Relaxed crystal structures

Zr3O5(O2) (Immm), relaxed in r2SCAN+rVV10:
{"group": "Immm", "cell": {"a": 3.95, "b": 5.241, "c": 10.551}, "sites": [["Zr", "2a", 0, 0, 0], ["Zr", "4i", 0, 0, 0.3159], ["O", "2c", 0.5, 0.5, 0], ["O", "4j", 0.5, 0, 0.0707], ["O", "8l", 0, 0.2612, 0.1643]]}

Zr3O5(O2) (P21/c), relaxed in r2SCAN+rVV10:
{"group": "P2_1/c", "cell": {"a": 16.122, "b": 5.126, "c": 5.428, "beta": 90.7}, "sites": [["Zr", "4e", 0.1018, -0.0205, 0.3073], ["Zr", "4e", 0.2573, 0.9793, 0.8821], ["Zr", "4e", 0.4274, 0.0309, 0.2428], ["O", "4e", 0.0631, 0.3295, 0.4538], ["O", "4e", 0.984, 0.2115, 0.3848], ["O", "4e", 0.1706, 0.7867, 0.5767], ["O", "4e", 0.2024, 0.3045, 0.6941], ["O", "4e", 0.3257, 0.7099, 0.6875], ["O", "4e", 0.3588, 0.2926, 0.4382], ["O", "4e", 0.4864, 0.7511, 0.4726]]}

Zr3O5(O2) (P21/c), relaxed in r2SCAN+rVV10:
{"group": "P2_1/c", "cell": {"a": 5.101, "b": 5.265, "c": 16.319, "beta": 97.94}, "sites": [["Zr", "4e", 0.2695, 0.0411, 0.0672], ["Zr", "4e", 0.2862, 0.0544, 0.4046], ["Zr", "4e", 0.2789, 0.0199, 0.7437], ["O", "4e", 0.0313, 0.2711, 0.144], ["O", "4e", 0.1074, 0.4243, 0.0754], ["O", "4e", 0.0956, 0.3738, 0.445], ["O", "4e", 0.0596, 0.3034, 0.7906], ["O", "4e", 0.4555, 0.7826, 0.1594], ["O", "4e", 0.4394, 0.7602, 0.4944], ["O", "4e", 0.4674, 0.7269, 0.8248]]}

Zr3O5(O2) (Pmmn), relaxed in r2SCAN+rVV10:
{"group": "Pmmn", "origin": 2, "cell": {"a": 3.632, "b": 3.554, "c": 72.931}, "sites": [["Zr", "2a", 0.25, 0.25, 0.5889], ["Zr", "2a", 0.25, 0.25, 0.661], ["Zr", "2a", 0.25, 0.25, 0.7325], ["Zr", "2a", 0.25, 0.25, 0.8039], ["Zr", "2a", 0.25, 0.25, 0.8752], ["Zr", "2a", 0.25, 0.25, 0.9466], ["Zr", "2a", 0.25, 0.25, 0.0179], ["Zr", "2a", 0.25, 0.25, 0.0893], ["Zr", "2a", 0.25, 0.25, 0.1607], ["Zr", "2a", 0.25, 0.25, 0.232], ["Zr", "2a", 0.25, 0.25, 0.3035], ["Zr", "2a", 0.25, 0.25, 0.3752], ["O", "2b", 0.25, 0.75, 0.5758], ["O", "2b", 0.25, 0.75, 0.6116], ["O", "2b", 0.25, 0.75, 0.6469], ["O", "2b", 0.25, 0.75, 0.6827], ["O", "2b", 0.25, 0.75, 0.7182], ["O", "2b", 0.25, 0.75, 0.754], ["O", "2b", 0.25, 0.75, 0.7895], ["O", "2b", 0.25, 0.75, 0.8253], ["O", "2b", 0.25, 0.75, 0.8608], ["O", "2b", 0.25, 0.75, 0.8966], ["O", "2b", 0.25, 0.75, 0.9322], ["O", "2b", 0.25, 0.75, 0.968], ["O", "2b", 0.25, 0.75, 0.0035], ["O", "2b", 0.25, 0.75, 0.0394], ["O", "2b", 0.25, 0.75, 0.0749], ["O", "2b", 0.25, 0.75, 0.1107], ["O", "2b", 0.25, 0.75, 0.1463], ["O", "2b", 0.25, 0.75, 0.1821], ["O", "2b", 0.25, 0.75, 0.2176], ["O", "2b", 0.25, 0.75, 0.2535], ["O", "2b", 0.25, 0.75, 0.2892], ["O", "2b", 0.25, 0.75, 0.3252], ["O", "2b", 0.25, 0.75, 0.3613], ["O", "2b", 0.25, 0.75, 0.3985], ["O", "2b", 0.25, 0.75, 0.4418], ["O", "2b", 0.25, 0.75, 0.4584], ["O", "2b", 0.25, 0.75, 0.5088], ["O", "2b", 0.25, 0.75, 0.5253]]}

Zr3O5(O2) (P21/c), relaxed in r2SCAN+rVV10:
{"group": "P2_1/c", "cell": {"a": 34.686, "b": 5.214, "c": 5.324, "beta": 96.35}, "sites": [["Zr", "4e", 0.1006, 0.068, 0.3534], ["Zr", "4e", 0.1652, 0.9505, 0.9074], ["Zr", "4e", 0.2467, 0.0442, 0.2966], ["Zr", "4e", 0.3123, 0.9575, 0.8547], ["Zr", "4e", 0.3937, 0.042, 0.246], ["Zr", "4e", 0.4593, 0.9582, 0.8042], ["O", "4e", 0.069, 0.2839, 0.5505], ["O", "4e", 0.1233, 0.7563, 0.6097], ["O", "4e", 0.1423, 0.2434, 0.6485], ["O", "4e", 0.1956, 0.6647, 0.7617], ["O", "4e", 0.2165, 0.3379, 0.4393], ["O", "4e", 0.2719, 0.7584, 0.557], ["O", "4e", 0.2872, 0.2428, 0.5945], ["O", "4e", 0.3426, 0.6638, 0.712], ["O", "4e", 0.3634, 0.3363, 0.3886], ["O", "4e", 0.4189, 0.7577, 0.5066], ["O", "4e", 0.4341, 0.2424, 0.5436], ["O", "4e", 0.4896, 0.6637, 0.6618], ["O", "4e", 0.0449, 0.7533, 0.3181], ["O", "4e", 0.0101, 0.7735, 0.2921]]}

Zr3O5(O2) (P-1), relaxed in r2SCAN+rVV10:
{"group": "P-1", "cell": {"a": 3.611, "b": 3.59, "c": 71.916, "alpha": 91.31, "beta": 90.34, "gamma": 89.97}, "sites": [["Zr", "2i", 0.213, 0.0688, 0.5841], ["Zr", "2i", 0.2106, 0.092, 0.6565], ["Zr", "2i", 0.2191, 0.1255, 0.7289], ["Zr", "2i", 0.2274, 0.1587, 0.8012], ["Zr", "2i", 0.2356, 0.1919, 0.8735], ["Zr", "2i", 0.2438, 0.2251, 0.9458], ["Zr", "2i", 0.252, 0.2583, 0.0181], ["Zr", "2i", 0.2602, 0.2915, 0.0904], ["Zr", "2i", 0.2684, 0.3247, 0.1627], ["Zr", "2i", 0.2767, 0.3579, 0.235], ["Zr", "2i", 0.2851, 0.3912, 0.3074], ["Zr", "2i", 0.292, 0.4253, 0.3799], ["O", "2i", 0.2084, 0.5634, 0.5704], ["O", "2i", 0.3356, 0.2587, 0.5587], ["O", "2i", 0.2056, 0.5623, 0.6063], ["O", "2i", 0.208, 0.5855, 0.6422], ["O", "2i", 0.2132, 0.6024, 0.6784], ["O", "2i", 0.2175, 0.6189, 0.7145], ["O", "2i", 0.2217, 0.6355, 0.7506], ["O", "2i", 0.2258, 0.6521, 0.7868], ["O", "2i", 0.2299, 0.6687, 0.8229], ["O", "2i", 0.234, 0.6853, 0.8591], ["O", "2i", 0.2381, 0.7019, 0.8952], ["O", "2i", 0.2422, 0.7185, 0.9314], ["O", "2i", 0.2463, 0.7351, 0.9675], ["O", "2i", 0.2504, 0.7517, 0.0037], ["O", "2i", 0.2545, 0.7683, 0.0398], ["O", "2i", 0.2586, 0.7849, 0.076], ["O", "2i", 0.2627, 0.8015, 0.1122], ["O", "2i", 0.2668, 0.8181, 0.1483], ["O", "2i", 0.2709, 0.8347, 0.1845], ["O", "2i", 0.275, 0.8513, 0.2206], ["O", "2i", 0.2792, 0.8679, 0.2568], ["O", "2i", 0.2834, 0.8846, 0.293], ["O", "2i", 0.2878, 0.9011, 0.3293], ["O", "2i", 0.2926, 0.9188, 0.3658], ["O", "2i", 0.2943, 0.9384, 0.4027], ["O", "2i", 0.7533, 0.7618, 0.5361], ["O", "2i", 0.9296, 0.9385, 0.5252], ["O", "2i", 0.4072, 0.4095, 0.5052]]}

ZrO2 (P21/m), no spin, relaxed in r2SCAN+rVV10:
{"group": "P2_1/m", "cell": {"a": 3.773, "b": 3.481, "c": 15.711, "beta": 94.06}, "sites": [["Zr", "2e", 0.1291, 0.25, 0.5895], ["Zr", "2e", 0.2259, 0.25, 0.9207], ["Zr", "2e", 0.3224, 0.25, 0.2518], ["O", "2e", 0.1687, 0.75, 0.6882], ["O", "2e", 0.3437, 0.75, 0.857], ["O", "2e", 0.2466, 0.75, 0.0183], ["O", "2e", 0.1712, 0.75, 0.188], ["O", "2e", 0.3449, 0.75, 0.3512], ["O", "2e", 0.2264, 0.75, 0.5244]]}

Zr3O5(O2) (Pc), relaxed in r2SCAN+rVV10:
{"group": "Pc", "cell": {"a": 5.15, "b": 36.139, "c": 5.25, "beta": 99.62}, "sites": [["Zr", "2a", 0.27, 0.0303, 0.7067], ["Zr", "2a", 0.717, 0.0422, 0.2881], ["Zr", "2a", 0.7174, 0.1027, 0.7883], ["Zr", "2a", 0.27, 0.1148, 0.2073], ["Zr", "2a", 0.2716, 0.1751, 0.7061], ["Zr", "2a", 0.7188, 0.1876, 0.2867], ["Zr", "2a", 0.7177, 0.2477, 0.7803], ["Zr", "2a", 0.276, 0.2595, 0.209], ["Zr", "2a", 0.235, 0.3268, 0.7479], ["Zr", "2a", 0.7382, 0.3274, 0.2679], ["Zr", "2a", 0.7385, 0.3932, 0.7576], ["Zr", "2a", 0.2387, 0.3924, 0.2541], ["O", "2a", 0.068, 0.0139, 0.3299], ["O", "2a", 0.5449, 0.0013, 0.0158], ["O", "2a", 0.9189, 0.0586, 0.6655], ["O", "2a", 0.9188, 0.0863, 0.1655], ["O", "2a", 0.4418, 0.0736, 0.479], ["O", "2a", 0.4418, 0.0714, 0.9789], ["O", "2a", 0.0657, 0.1583, 0.3332], ["O", "2a", 0.0668, 0.1313, 0.8318], ["O", "2a", 0.5443, 0.1467, 0.0158], ["O", "2a", 0.5457, 0.1436, 0.5163], ["O", "2a", 0.9232, 0.2046, 0.6619], ["O", "2a", 0.9234, 0.2309, 0.1622], ["O", "2a", 0.4362, 0.2171, 0.4781], ["O", "2a", 0.4433, 0.2175, 0.9765], ["O", "2a", 0.0935, 0.3015, 0.3875], ["O", "2a", 0.0512, 0.2804, 0.8602], ["O", "2a", 0.5301, 0.2937, -0.0182], ["O", "2a", 0.599, 0.2834, 0.4717], ["O", "2a", 0.9878, 0.3687, 0.5077], ["O", "2a", 0.9862, 0.3519, -0.0067], ["O", "2a", 0.4952, 0.3531, 0.509], ["O", "2a", 0.4878, 0.3672, 1.0071], ["O", "2a", 0.8942, 0.4241, 0.1016], ["O", "2a", 0.0833, 0.425, 0.9181], ["O", "2a", 0.3893, 0.4242, 0.5946], ["O", "2a", 0.581, 0.4246, 0.4141], ["O", "2a", 0.3499, 0.5023, 0.345], ["O", "2a", 0.5857, 0.5061, 0.3836]]}

ZrO2 (P21/m), no spin, relaxed in r2SCAN+rVV10:
{"group": "P2_1/m", "cell": {"a": 3.828, "b": 3.482, "c": 5.412, "beta": 103.16}, "sites": [["Zr", "2e", 0.1725, 0.25, 0.7679], ["O", "2e", 0.2635, 0.75, 0.0634], ["O", "2e", 0.2369, 0.75, 0.5774]]}

Zr3O5(O2) (P-1), relaxed in r2SCAN+rVV10:
{"group": "P-1", "cell": {"a": 3.447, "b": 3.864, "c": 72.469, "alpha": 90.25, "beta": 90.92, "gamma": 90}, "sites": [["Zr", "2i", 0.109, 0.3863, 0.084], ["Zr", "2i", 0.1335, 0.7293, 0.1563], ["Zr", "2i", 0.1581, 0.0675, 0.229], ["Zr", "2i", 0.1827, 0.4057, 0.3016], ["Zr", "2i", 0.2073, 0.744, 0.3743], ["Zr", "2i", 0.232, 0.0824, 0.4469], ["Zr", "2i", 0.2566, 0.4207, 0.5196], ["Zr", "2i", 0.2813, 0.7591, 0.5922], ["Zr", "2i", 0.3059, 0.0974, 0.6649], ["Zr", "2i", 0.3306, 0.4356, 0.7375], ["Zr", "2i", 0.3552, 0.7739, 0.8102], ["Zr", "2i", 0.3798, 0.1138, 0.8828], ["O", "2i", 0.0416, 0.3601, 0.9712], ["O", "2i", 0.1003, 0.3992, 0.037], ["O", "2i", 0.1131, 0.886, 0.0962], ["O", "2i", 0.125, 0.0213, 0.1313], ["O", "2i", 0.1376, 0.2203, 0.1685], ["O", "2i", 0.1495, 0.3589, 0.2038], ["O", "2i", 0.1622, 0.5586, 0.2411], ["O", "2i", 0.1742, 0.697, 0.2765], ["O", "2i", 0.1868, 0.8969, 0.3138], ["O", "2i", 0.1988, 0.0352, 0.3491], ["O", "2i", 0.2115, 0.2352, 0.3864], ["O", "2i", 0.2235, 0.3735, 0.4218], ["O", "2i", 0.2361, 0.5735, 0.4591], ["O", "2i", 0.2481, 0.7119, 0.4944], ["O", "2i", 0.2608, 0.9119, 0.5317], ["O", "2i", 0.2728, 0.0502, 0.5671], ["O", "2i", 0.2854, 0.2502, 0.6044], ["O", "2i", 0.2974, 0.3885, 0.6397], ["O", "2i", 0.3101, 0.5885, 0.677], ["O", "2i", 0.322, 0.7268, 0.7124], ["O", "2i", 0.3347, 0.9268, 0.7497], ["O", "2i", 0.3467, 0.0651, 0.785], ["O", "2i", 0.3593, 0.2651, 0.8223], ["O", "2i", 0.3713, 0.4045, 0.8577], ["O", "2i", 0.384, 0.6061, 0.8951], ["O", "2i", 0.3962, 0.4243, 0.9312], ["O", "2i", 0.3962, 0.8065, 0.9311], ["O", "2i", 0.4905, 0.1304, 0.0046]]}

Zr3O5(O2) (P21/m), relaxed in r2SCAN+rVV10:
{"group": "P2_1/m", "cell": {"a": 3.924, "b": 3.393, "c": 17.563, "beta": 101.98}, "sites": [["Zr", "2e", 0.2488, 0.25, 0.1256], ["Zr", "2e", 0.1816, 0.25, 0.4301], ["Zr", "2e", 0.1195, 0.25, 0.7358], ["O", "2e", -0.0001, 0.75, 0.0608], ["O", "2e", 0.3772, 0.75, 0.0616], ["O", "2e", 0.3242, 0.75, 0.2133], ["O", "2e", 0.261, 0.75, 0.5194], ["O", "2e", 0.203, 0.75, 0.8238], ["O", "2e", 0.2659, 0.75, 0.3701], ["O", "2e", 0.2046, 0.75, 0.6756]]}

ZrO2 (P42/nmc), no spin, relaxed in r2SCAN+rVV10:
{"group": "P4_2/nmc", "origin": 2, "cell": {"a": 3.594, "c": 5.203}, "sites": [["Zr", "2a", 0.75, 0.25, 0.75], ["O", "4d", 0.25, 0.25, 0.0507]]}

ZrO2 (Pnma), no spin, relaxed in r2SCAN+rVV10:
{"group": "Pnma", "cell": {"a": 10.557, "b": 3.48, "c": 3.823}, "sites": [["Zr", "4c", 0.1338, 0.25, 0.0908], ["O", "4c", 0.0384, 0.75, 0.2123], ["O", "4c", 0.282, 0.75, 0.0996]]}
